Relaxed structures from a DFT study of these cases:
- N on O's site with added F near the interface of amorphous Al2O3 on amorphous InGaZnO4
- N on O's site near the interface of amorphous Al2O3 on amorphous InGaZnO4

They can include metastable forms and reference structures, such as a clean host or a free molecule. Learned potentials proposed many of the starting structures, and made any amorphous part.

A periodic cell (Al52FGa20In20NO157Zn20, charge +1, net moment 1 μB), relaxed in r2SCAN:
271
Lattice="11 0 0 0 11 0 0 0 25.6374" pbc="T T T"
O 7.553 9.468 0.237
O 0.267 9.909 0.243
Ga 8.288 3.741 0.305
In 2.561 3.946 0.485
Zn 6.949 0.247 0.71
Zn 3.542 0.541 0.694
O 5.687 7.171 0.658
In 9.396 9.091 1.04
Ga 5.679 5.289 1.07
O 8.95 5.322 1.088
In 3.567 7.504 1.089
O 5.834 3.232 1.179
In 10.929 6.141 1.172
O 1.381 7.714 1.157
O 3.825 5.372 1.339
O 9.081 2.66 1.606
Zn 10.983 2.902 1.635
O 3.319 9.827 1.626
O 0.4 0.975 1.738
O 3.083 2.209 1.655
Zn 1.443 9.645 1.84
O 0.911 4.485 2.188
O 5.799 0.297 2.384
O 8.742 10.626 2.431
O 9.607 7.555 2.535
Ga 5.754 2.134 2.58
O 6.376 5.563 2.864
Zn 8.422 5.827 2.93
Ga 10.316 0.327 3.049
O 4.274 7.704 3.095
Ga 2.815 2.046 3.443
Zn 8.818 2.907 3.488
O 0.347 9.751 3.479
In 4.232 9.898 3.513
O 0.996 6.729 3.739
O 7.124 2.132 3.829
O 4.563 2.718 3.904
Zn 4.944 4.726 3.948
Ga 1.302 4.889 3.976
Ga 10.686 8.01 3.97
In 7.317 10.938 4.103
O 2.897 0.408 4.225
O 9.351 4.572 4.242
Zn 2.825 7.14 4.243
In 6.012 7.337 4.273
O 1.602 3.03 4.359
O 10.068 1.491 4.455
O 5.976 9.401 4.5
O 3.173 5.217 4.585
O 7.907 6.921 4.983
Zn 1.541 10.226 5.001
O 2.89 8.859 5.093
O 8.701 10.072 5.441
Ga 5.71 2.475 5.49
O 6.145 4.287 5.527
Zn 0.097 2.969 5.633
O 10.622 8.188 5.776
O 6.553 0.93 5.93
O 0.825 4.924 5.917
In 8.268 5.016 5.932
O 5.04 6.859 6.12
In 9.705 0.572 6.41
In 2.767 4.1 6.398
O 4.141 2.427 6.614
In 8.618 8.257 6.566
Zn 0.258 6.569 6.695
O 0.756 10.803 6.687
In 3.837 8.331 6.881
Zn 2.728 0.968 7
O 9.713 2.645 7.012
O 1.49 2.535 7.135
O 4.088 10.446 7.226
Zn 5.675 5.432 7.326
O 9.386 6.332 7.344
O 1.7 7.719 7.559
In 6.324 10.837 7.632
O 7.423 4.47 7.774
O 7.023 8.829 7.808
Ga 0.761 9.328 7.808
O 8.405 0.453 8.088
O 3.986 4.585 8.094
In 8.056 2.583 8.485
O 6.057 1.929 8.643
Ga 4.37 2.692 8.565
O 10.085 9.108 8.601
In 0.232 3.037 8.739
Zn 8.565 5.539 8.978
O 4.119 8.372 8.99
O 3.249 1.188 9.086
Ga 3.815 10.282 9.124
O 5.884 6.124 9.281
O 1.888 9.808 9.285
Zn 2.192 7.691 9.515
O 9.434 3.822 9.604
In 6.237 8.156 9.634
O 10.877 1.221 9.722
O 5.627 10.455 9.697
O 1.689 3.927 9.915
In 9.323 10.898 9.897
Ga 4.427 5.264 9.959
Ga 10.006 7.977 10.12
Zn 1.589 0.505 10.156
O 8.401 7.065 10.186
O 0.482 6.967 10.331
O 4.45 3.427 10.372
Zn 6.095 1.241 10.525
O 8.046 1.465 10.57
O 3.135 6.435 10.676
Ga 2.797 3.005 11.171
O 9.817 9.434 11.3
In 1.136 5.352 11.493
In 9.314 2.747 11.587
O 2.156 1.389 11.737
O 5.726 8.533 11.692
Ga 4.048 7.625 11.86
O 3.239 9.4 11.871
Zn 8.084 6.238 11.955
O 0.054 3.609 12.139
O 5.148 5.932 12.118
O 5.254 1.171 12.228
O 8.333 4.407 12.418
Zn 4.978 10.281 12.396
O 2.689 4.263 12.474
N 6.293 6.362 12.712
O 10.1 1.149 12.905
Ga 0.956 1.27 13.13
Ga 9.805 9.013 13.123
O 8.393 7.812 13.206
Ga 2.225 9.134 13.401
Zn 3.871 5.176 13.539
O 3.304 7.308 13.517
O 0.536 8.265 13.451
O 0.524 5.605 13.589
Ga 5.896 1.975 13.693
Ga 6.574 8.122 13.655
F 5.487 3.783 13.793
Al 0.114 3.946 13.884
O 7.665 2.302 13.995
O 6.168 9.954 14.027
O 1.497 10.762 14.009
Al 8.042 4.058 14.095
O 1.097 2.592 14.372
Al 0.614 6.938 14.657
O 9.531 9.954 14.653
In 9.28 1.058 14.885
O 9.621 3.802 14.864
O 7.474 5.46 15.053
O 3.091 9.197 15.13
O 5.269 1.375 15.338
O 4.123 5.661 15.411
Al 3.652 7.494 15.395
O 5.722 7.54 15.359
O 10.191 7.18 15.64
Al 6.14 10.807 15.597
O 1.97 6.708 15.719
Al 1.953 10.409 15.75
O 3.086 3.391 15.899
Al 5.836 5.686 15.877
Al 8.625 6.45 16.124
Al 9.836 8.931 16.084
O 7.755 0.25 16.203
Al 1.428 2.502 16.151
Al 2.458 5.025 16.209
O 2.282 0.985 16.355
Al 4.587 2.683 16.447
O 0.726 4.239 16.399
O 8.197 8.211 16.402
O 0.472 9.61 16.431
O 10.575 1.842 16.467
Al 9.911 3.553 16.721
O 5.787 4.019 16.691
O 5.51 9.72 16.818
Al 6.52 8.199 16.959
O 8.104 2.722 17.22
O 8.941 5.069 17.207
O 3.93 7.638 17.34
O 6.705 6.325 17.384
Al 7.304 4.225 17.617
O 2.717 10.12 17.717
Al 7.874 1.074 17.778
Al 4.191 9.283 17.896
O 4.312 1.883 17.97
O 2.595 5.202 17.956
O 1.547 2.514 18.146
Al 0.97 9.531 18.148
Al 2.636 1.011 18.207
Al 2.752 6.861 18.433
O 10.293 3.442 18.562
Al 1.142 4.279 18.594
O 1.372 7.9 18.622
O 10.182 9.037 18.612
O 6.482 0.471 18.686
O 9.318 0.742 18.745
Al 10.883 1.742 18.722
O 6.733 8.448 18.737
O 0.864 0.158 18.884
O 0.095 5.702 18.892
Al 7.201 6.732 19.167
O 7.457 4.659 19.333
Al 9.45 4.984 19.254
Al 10.68 7.381 19.311
O 8.929 6.771 19.359
Al 5.118 1.446 19.518
O 4.554 9.298 19.671
Al 9.47 10.253 19.689
Al 6.38 9.918 19.83
O 3.349 0.819 19.929
O 3.468 6.727 20.031
O 1.845 4.232 20.358
O 5.949 6.334 20.36
O 0.424 1.868 20.512
O 5.98 2.747 20.483
O 7.987 10.132 20.547
Al 0.959 0.156 20.77
Al 6.147 4.568 20.795
Al 4.862 7.716 20.8
O 5.576 0.294 20.928
O 2.039 9.711 20.871
O 9.763 4.67 20.983
O 0.095 7.421 21.038
Al 3.743 10.389 21.006
Al 2.939 5.43 21.093
O 10.424 10.337 21.126
Al 1.291 2.984 21.488
O 6.219 8.72 21.498
O 4.373 4.526 21.647
Al 6.596 1.613 21.842
Al 1.65 8.134 21.8
Al 0.064 5.737 21.852
O 3.623 8.287 22.033
O 1.841 6.263 22.199
Al 7.591 9.583 22.177
O 8.254 2.308 22.268
O 7.174 4.822 22.313
Al 8.849 4.153 22.412
O 2.681 2.422 22.507
O 0.995 0.414 22.583
O 0.461 3.969 22.662
O 3.862 10.914 22.802
Al 4.136 3.324 22.923
Al 10.597 10.206 22.91
O 9.057 9.049 23.035
O 7.001 0.077 23.053
O 9.793 5.899 23.137
O 5.599 2.349 23.15
Al 2.463 0.834 23.334
O 0.754 8.816 23.299
O 5.017 6.441 23.582
Al 6.564 5.746 23.705
Al 4.141 7.915 23.655
Al 9.277 7.427 23.787
Al 5.35 10.827 23.777
Al 8.683 1.686 23.888
O 9.986 0.514 24.218
O 9.303 3.514 24.214
O 7.572 7.142 24.208
Al 0.082 3.947 24.343
O 5.356 9.118 24.276
O 4.052 3.463 24.69
O 2.826 8.042 24.791
O 2.142 0.537 24.998
Al 5.705 2.634 25.034
Al 1.04 8.377 25.032
O 6.677 4.593 25.093
O 7.492 1.944 25.203
O 0.985 5.159 25.228
Al 6.552 8.205 25.21
O 5.197 0.801 25.27
O 10.259 7.649 25.256
O 0.585 2.587 25.352
Al 0.432 0.749 25.505

A periodic cell (Al52FGa20In20NO157Zn20, charge +2), relaxed in r2SCAN:
271
Lattice="11 0 0 0 11 0 0 0 25.6374" pbc="T T T"
O 7.553 9.475 0.237
Ga 8.282 3.742 0.312
O 0.257 9.912 0.251
In 2.563 3.944 0.499
Zn 6.943 0.249 0.704
Zn 3.534 0.534 0.683
O 5.681 7.176 0.652
In 9.393 9.089 1.046
Ga 5.68 5.294 1.071
O 8.959 5.317 1.092
In 3.563 7.505 1.084
O 5.843 3.23 1.183
In 10.934 6.141 1.166
O 1.379 7.716 1.153
O 3.827 5.373 1.347
O 9.072 2.65 1.608
Zn 10.973 2.898 1.637
O 3.318 9.827 1.628
O 0.403 0.974 1.748
O 3.088 2.197 1.655
Zn 1.443 9.644 1.839
O 0.916 4.473 2.187
O 5.806 0.287 2.386
O 8.75 10.618 2.45
O 9.611 7.55 2.533
Ga 5.755 2.123 2.576
O 6.383 5.561 2.862
Zn 8.433 5.819 2.932
Ga 10.324 0.322 3.063
O 4.285 7.705 3.09
Ga 2.823 2.027 3.442
Zn 8.816 2.891 3.49
O 0.354 9.745 3.482
In 4.245 9.893 3.509
O 1.002 6.72 3.73
O 7.12 2.121 3.836
O 4.569 2.709 3.905
Zn 4.951 4.715 3.938
Ga 1.304 4.88 3.969
Ga 10.696 8.002 3.963
In 7.33 10.927 4.112
O 2.912 0.399 4.247
O 9.365 4.551 4.241
Zn 2.83 7.132 4.223
In 6.025 7.33 4.264
O 1.628 3.021 4.375
O 10.076 1.483 4.475
O 5.985 9.394 4.51
O 3.182 5.213 4.576
O 7.923 6.904 4.974
Zn 1.548 10.205 4.997
O 2.899 8.842 5.095
Ga 5.733 2.455 5.477
O 6.155 4.272 5.525
O 8.717 10.066 5.459
Zn 0.093 2.958 5.631
O 10.641 8.178 5.772
O 6.591 0.925 5.949
O 0.824 4.905 5.905
In 8.286 5.001 5.928
O 5.074 6.843 6.123
In 2.769 4.05 6.349
In 9.722 0.557 6.438
In 8.636 8.24 6.549
O 4.156 2.391 6.606
Zn 0.27 6.553 6.676
O 0.792 10.789 6.698
In 3.857 8.308 6.864
Zn 2.732 0.934 6.978
O 9.725 2.63 7.038
O 1.501 2.523 7.147
O 4.131 10.41 7.235
Zn 5.697 5.387 7.289
O 9.398 6.319 7.34
O 1.712 7.69 7.56
In 6.343 10.818 7.639
O 7.444 4.446 7.772
O 7.037 8.811 7.791
Ga 0.792 9.313 7.817
O 8.414 0.434 8.121
O 3.983 4.555 8.057
Ga 4.367 2.64 8.548
In 8.062 2.568 8.505
O 10.122 9.111 8.615
O 6.058 1.891 8.66
In 0.229 3.031 8.739
Zn 8.589 5.522 8.973
O 4.126 8.32 8.988
O 3.261 1.145 9.064
Ga 3.832 10.241 9.122
O 5.905 6.061 9.297
O 1.92 9.769 9.303
Zn 2.208 7.612 9.492
O 9.44 3.819 9.643
In 6.25 8.097 9.578
O 10.903 1.2 9.691
Ga 4.389 5.219 9.844
O 5.632 10.392 9.751
In 9.34 10.913 9.937
O 1.642 3.95 9.957
Zn 1.615 0.499 10.121
Ga 10.056 7.989 10.12
O 8.449 7.074 10.164
O 4.415 3.412 10.353
O 0.524 6.963 10.376
Zn 6.102 1.209 10.529
O 8.047 1.484 10.587
O 3.227 6.402 10.708
Ga 2.778 3.026 11.187
O 9.825 9.428 11.32
In 9.26 2.789 11.647
In 1.029 5.302 11.552
O 2.137 1.401 11.712
O 5.729 8.344 11.667
Ga 3.969 7.696 11.81
Zn 8.174 6.323 11.942
O 3.267 9.447 11.885
O 5.245 1.135 12.223
O 10.992 3.593 12.284
O 5.387 5.732 12.316
O 8.234 4.489 12.419
Zn 5.033 10.242 12.409
O 2.655 4.28 12.497
N 6.301 6.538 12.571
O 10.053 1.085 12.872
Ga 0.905 1.279 13.074
O 8.423 7.84 13.246
Ga 9.83 9.078 13.155
Ga 2.21 9.182 13.396
O 3.381 7.279 13.485
O 0.548 8.289 13.453
Zn 3.808 5.201 13.577
O 0.43 5.643 13.605
Ga 5.867 1.964 13.68
Ga 6.666 8.142 13.826
O 7.639 2.308 13.923
F 5.42 3.751 13.855
O 6.193 9.954 14.033
O 1.491 10.788 13.99
Al 0.143 3.976 14.08
Al 7.995 4.067 14.089
O 1.076 2.518 14.365
Al 0.581 6.973 14.672
O 9.531 9.968 14.709
In 9.28 1.081 14.875
O 9.539 3.739 14.876
O 7.432 5.505 15.015
O 3.102 9.208 15.092
O 5.258 1.37 15.334
O 4.109 5.676 15.443
Al 3.646 7.507 15.392
O 5.706 7.538 15.373
Al 6.138 10.822 15.614
O 1.97 6.735 15.681
O 10.187 7.21 15.695
Al 1.965 10.432 15.729
O 3.081 3.406 15.883
Al 5.815 5.68 15.908
Al 1.435 2.504 16.123
O 0.687 4.263 16.102
Al 8.609 6.469 16.117
O 7.748 0.284 16.197
Al 2.424 5.037 16.18
Al 9.835 8.957 16.17
O 2.298 0.999 16.352
Al 4.577 2.691 16.433
O 8.154 8.226 16.366
O 0.504 9.619 16.409
O 10.573 1.851 16.501
Al 9.862 3.547 16.716
O 5.79 4.019 16.695
O 5.505 9.716 16.815
Al 6.504 8.198 16.988
O 8.099 2.734 17.244
O 8.917 5.08 17.184
O 3.914 7.645 17.338
O 6.687 6.33 17.395
Al 7.293 4.234 17.639
O 2.729 10.134 17.703
Al 7.861 1.084 17.784
O 2.508 5.21 17.927
Al 4.188 9.287 17.904
O 4.312 1.908 17.966
O 1.544 2.57 18.097
Al 0.993 9.554 18.122
Al 2.639 1.038 18.195
Al 2.729 6.863 18.43
O 10.312 3.479 18.533
O 10.154 9.057 18.523
O 1.36 7.921 18.615
O 6.468 0.475 18.678
O 9.312 0.753 18.735
Al 10.875 1.753 18.663
Al 1.151 4.278 18.713
O 6.727 8.453 18.749
O 0.871 0.184 18.846
O 0.099 5.712 18.908
Al 7.197 6.736 19.184
O 7.466 4.683 19.344
Al 9.446 5.005 19.257
O 8.931 6.794 19.335
Al 10.679 7.4 19.297
Al 5.115 1.465 19.516
O 4.545 9.306 19.672
Al 9.461 10.258 19.664
Al 6.37 9.927 19.841
O 3.34 0.844 19.918
O 3.46 6.713 20.02
O 1.865 4.226 20.399
O 5.941 6.34 20.37
O 0.432 1.895 20.463
O 5.984 2.762 20.479
O 7.987 10.139 20.537
Al 0.96 0.179 20.739
Al 6.14 4.578 20.819
Al 4.851 7.724 20.802
O 5.565 0.31 20.92
O 2.04 9.732 20.856
O 9.762 4.684 20.978
O 0.088 7.447 21.025
Al 3.739 10.415 20.998
Al 2.943 5.446 21.127
O 10.436 10.335 21.087
Al 1.277 2.967 21.516
O 6.21 8.736 21.489
O 4.374 4.533 21.665
Al 6.597 1.624 21.846
Al 1.644 8.158 21.796
Al 0.05 5.76 21.854
O 3.608 8.279 22.028
O 1.819 6.279 22.201
Al 7.588 9.592 22.173
O 8.256 2.319 22.269
O 7.176 4.831 22.32
Al 8.856 4.169 22.42
O 0.982 0.456 22.547
O 2.677 2.43 22.524
O 0.434 3.967 22.665
O 3.853 10.918 22.793
Al 4.133 3.329 22.939
Al 10.593 10.225 22.887
O 6.991 0.083 23.041
O 9.06 9.061 23.018
O 9.777 5.916 23.126
O 5.597 2.355 23.151
Al 2.451 0.832 23.329
O 0.757 8.85 23.292
O 5.013 6.449 23.573
Al 6.562 5.756 23.712
Al 4.135 7.921 23.654
Al 9.269 7.443 23.785
Al 5.343 10.834 23.771
Al 8.689 1.7 23.89
O 9.989 0.52 24.205
O 9.301 3.524 24.223
O 7.566 7.158 24.205
O 5.35 9.125 24.271
Al 0.083 3.939 24.354
O 4.054 3.467 24.703
O 2.819 8.048 24.787
O 2.128 0.52 24.988
Al 5.705 2.634 25.039
Al 1.034 8.39 25.027
O 6.677 4.604 25.1
O 7.49 1.945 25.2
O 0.989 5.153 25.228
O 10.26 7.655 25.246
Al 6.546 8.217 25.211
O 5.191 0.803 25.267
O 0.583 2.579 25.358
Al 0.425 0.745 25.512

A periodic cell (Al52FGa20In20NO157Zn20, charge +3, net moment 1 μB), relaxed in r2SCAN:
271
Lattice="11 0 0 0 11 0 0 0 25.6374" pbc="T T T"
Ga 8.293 3.743 0.279
O 7.538 9.48 0.253
O 0.263 9.912 0.261
In 2.586 3.922 0.537
O 5.658 7.184 0.65
Zn 6.931 0.26 0.72
Zn 3.541 0.488 0.705
In 9.388 9.089 1.029
Ga 5.693 5.303 1.06
O 8.993 5.283 1.124
In 3.566 7.507 1.136
O 5.805 3.244 1.163
In 10.954 6.129 1.179
O 1.386 7.707 1.175
O 3.841 5.361 1.418
O 9.087 2.627 1.557
Zn 10.974 2.902 1.643
O 3.277 9.855 1.748
O 0.433 0.978 1.771
O 3.144 2.147 1.757
Zn 1.407 9.623 1.866
O 0.955 4.441 2.243
O 5.742 0.281 2.391
O 8.736 10.626 2.433
Ga 5.553 2.116 2.522
O 9.622 7.539 2.518
O 6.409 5.607 2.849
Zn 8.421 5.871 2.913
Ga 10.307 0.34 3.049
O 4.31 7.74 3.148
Zn 8.666 2.94 3.37
Ga 2.767 2.011 3.538
O 0.311 9.742 3.498
In 4.236 9.915 3.603
O 6.995 2.18 3.736
O 1.025 6.739 3.766
O 4.501 2.758 3.943
Zn 4.922 4.778 3.853
Ga 1.387 4.909 3.995
Ga 10.655 7.97 3.981
In 7.357 10.991 4.085
O 9.341 4.479 4.313
Zn 2.857 7.163 4.296
In 6.086 7.417 4.292
O 9.956 1.522 4.415
O 2.894 0.43 4.517
O 1.602 3.001 4.537
O 3.196 5.237 4.603
O 6.002 9.491 4.593
O 8.033 7.002 4.92
Zn 1.441 9.991 5.065
O 2.962 8.836 5.237
Zn 10.705 3.272 5.322
Ga 5.823 2.542 5.389
O 6.188 4.367 5.454
O 8.702 10.115 5.521
O 10.714 8.216 5.789
O 6.732 1.054 5.915
O 0.814 4.902 5.949
In 8.218 5.139 5.938
O 5.303 6.985 6.201
In 9.789 0.63 6.414
In 2.718 3.966 6.362
Zn 2.9 0.802 6.55
O 4.332 2.478 6.619
In 8.697 8.316 6.623
Zn 0.35 6.583 6.737
O 0.827 10.818 6.725
O 9.921 2.685 7.024
In 3.862 8.178 7.035
Zn 5.582 5.3 7.185
O 9.431 6.37 7.337
O 4.217 10.405 7.424
In 6.426 10.803 7.471
O 2.113 2.364 7.699
O 3.718 5.244 7.733
O 1.722 7.729 7.684
O 7.365 4.56 7.809
Ga 0.822 9.378 7.893
O 7.118 8.898 7.976
O 8.464 0.557 8.093
Ga 4.166 2.205 8.501
In 7.946 2.618 8.498
O 10.117 9.154 8.636
O 5.999 1.65 8.669
In 0.29 3.054 8.662
Zn 8.768 5.526 8.953
O 4.289 8.258 9.138
Ga 3.932 10.104 9.333
O 1.944 9.742 9.394
O 1.411 4.596 9.522
Ga 3.234 4.993 9.468
O 9.412 3.793 9.586
O 3.566 0.884 9.687
O 10.953 1.281 9.738
O 5.774 5.924 9.738
Zn 2.02 7.728 9.693
In 6.359 8.17 9.805
O 4.006 3.392 9.932
In 9.367 10.99 9.909
Zn 1.648 0.547 10.117
O 8.335 7.1 10.143
Ga 9.948 8.04 10.155
O 5.63 10.186 10.434
Zn 6.16 1.1 10.547
O 6.501 4.057 10.485
O 8.038 1.499 10.625
O 0.386 7.065 10.591
N 6.41 5.253 10.653
O 3.061 6.405 10.732
O 9.713 9.483 11.336
Ga 3.432 2.548 11.52
In 1.131 5.286 11.529
In 9.226 2.887 11.596
O 2.114 1.319 11.815
Ga 4.021 7.494 11.909
Zn 7.86 6.364 11.961
O 5.858 7.743 12.023
O 3.323 9.276 11.963
O 5.009 1.557 12.184
O 0.033 3.625 12.164
O 2.903 4.114 12.299
Zn 4.885 10.436 12.32
O 8.413 4.646 12.494
O 10.021 1.237 12.925
Ga 0.87 1.297 13.132
Ga 9.77 9.015 13.127
O 8.272 7.851 13.206
Ga 2.122 9.204 13.372
O 3.384 7.028 13.532
O 0.507 8.237 13.452
Ga 5.844 2.206 13.691
F 5.475 4.036 13.695
Zn 3.588 5.033 13.737
O 0.758 5.54 13.662
Ga 6.565 8.351 13.724
O 7.618 2.434 13.917
Al 0.116 3.946 13.925
O 6.072 10.163 13.906
O 1.421 10.779 14.027
Al 8.073 4.164 14.113
O 1.115 2.603 14.37
O 9.499 9.966 14.642
Al 0.613 6.925 14.682
In 9.246 1.096 14.885
O 9.618 3.826 14.878
O 7.44 5.552 15.012
O 3.048 9.158 15.027
O 5.717 7.597 15.242
O 5.219 1.505 15.285
Al 3.629 7.481 15.39
O 4.11 5.683 15.531
O 10.147 7.176 15.602
Al 6.066 10.931 15.558
O 1.949 6.75 15.774
Al 1.962 10.408 15.762
O 3.067 3.45 15.866
Al 5.833 5.71 15.88
O 7.692 0.314 16.146
Al 9.841 8.943 16.071
Al 1.41 2.513 16.152
Al 8.57 6.492 16.156
O 2.293 1.006 16.335
Al 2.401 5.061 16.279
O 0.704 4.259 16.383
O 8.183 8.278 16.372
O 0.471 9.606 16.419
O 10.567 1.86 16.452
Al 4.555 2.754 16.471
Al 9.911 3.573 16.736
O 5.811 4.044 16.679
O 5.472 9.767 16.733
Al 6.512 8.271 16.937
O 8.11 2.706 17.215
O 8.898 5.072 17.183
O 6.703 6.419 17.331
O 3.954 7.672 17.33
Al 7.312 4.188 17.634
O 2.715 10.12 17.656
Al 7.86 1.064 17.771
Al 4.204 9.316 17.898
O 4.303 1.921 17.966
O 2.574 5.219 18.006
O 1.537 2.538 18.131
Al 0.964 9.538 18.144
Al 2.622 1.029 18.202
Al 2.771 6.891 18.446
O 10.277 3.454 18.569
O 1.378 7.914 18.623
O 10.184 9.047 18.605
O 6.457 0.476 18.664
O 9.316 0.729 18.717
Al 10.872 1.75 18.724
Al 1.125 4.291 18.654
O 6.712 8.506 18.709
O 0.879 0.175 18.865
O 0.069 5.716 18.879
Al 7.182 6.78 19.148
O 7.443 4.689 19.318
Al 9.428 5.009 19.269
O 8.912 6.801 19.332
Al 10.68 7.394 19.314
Al 5.111 1.47 19.52
O 4.541 9.322 19.67
Al 9.464 10.254 19.691
Al 6.368 9.943 19.848
O 3.35 0.828 19.908
O 3.464 6.747 20.049
O 5.944 6.364 20.346
O 1.825 4.247 20.386
O 0.424 1.88 20.501
O 5.981 2.773 20.474
O 7.982 10.154 20.546
Al 0.957 0.168 20.77
Al 6.137 4.596 20.802
Al 4.852 7.734 20.821
O 5.574 0.324 20.925
O 2.036 9.727 20.866
O 9.758 4.692 20.987
O 0.093 7.43 21.038
Al 3.735 10.409 21.009
Al 2.93 5.449 21.111
O 10.425 10.349 21.122
Al 1.276 2.986 21.51
O 6.214 8.748 21.488
O 4.367 4.543 21.651
Al 6.593 1.642 21.845
Al 1.648 8.151 21.807
Al 0.059 5.752 21.868
O 3.614 8.306 22.049
O 1.833 6.28 22.219
Al 7.592 9.602 22.182
O 8.252 2.329 22.275
O 7.174 4.843 22.311
Al 8.853 4.173 22.425
O 2.674 2.437 22.519
O 0.993 0.437 22.581
O 0.444 3.976 22.677
O 3.861 10.934 22.797
Al 4.124 3.347 22.934
Al 10.597 10.22 22.913
O 9.058 9.064 23.037
O 7.001 0.098 23.053
O 9.781 5.91 23.143
O 5.588 2.37 23.152
Al 2.461 0.845 23.343
O 0.76 8.835 23.307
O 5.018 6.459 23.572
Al 6.568 5.768 23.704
Al 4.133 7.928 23.673
Al 9.276 7.442 23.793
Al 5.347 10.842 23.773
Al 8.677 1.684 23.889
O 9.991 0.522 24.228
O 9.316 3.515 24.227
O 7.571 7.163 24.221
O 5.353 9.135 24.273
Al 0.1 3.936 24.366
O 4.041 3.473 24.706
O 2.836 8.065 24.829
O 2.148 0.529 25.009
Al 5.696 2.635 25.03
Al 1.044 8.386 25.039
O 6.694 4.622 25.101
O 7.476 1.954 25.195
Al 6.54 8.223 25.214
O 5.181 0.806 25.275
O 1.008 5.137 25.265
O 10.268 7.648 25.26
O 0.612 2.581 25.379
Al 0.438 0.745 25.522
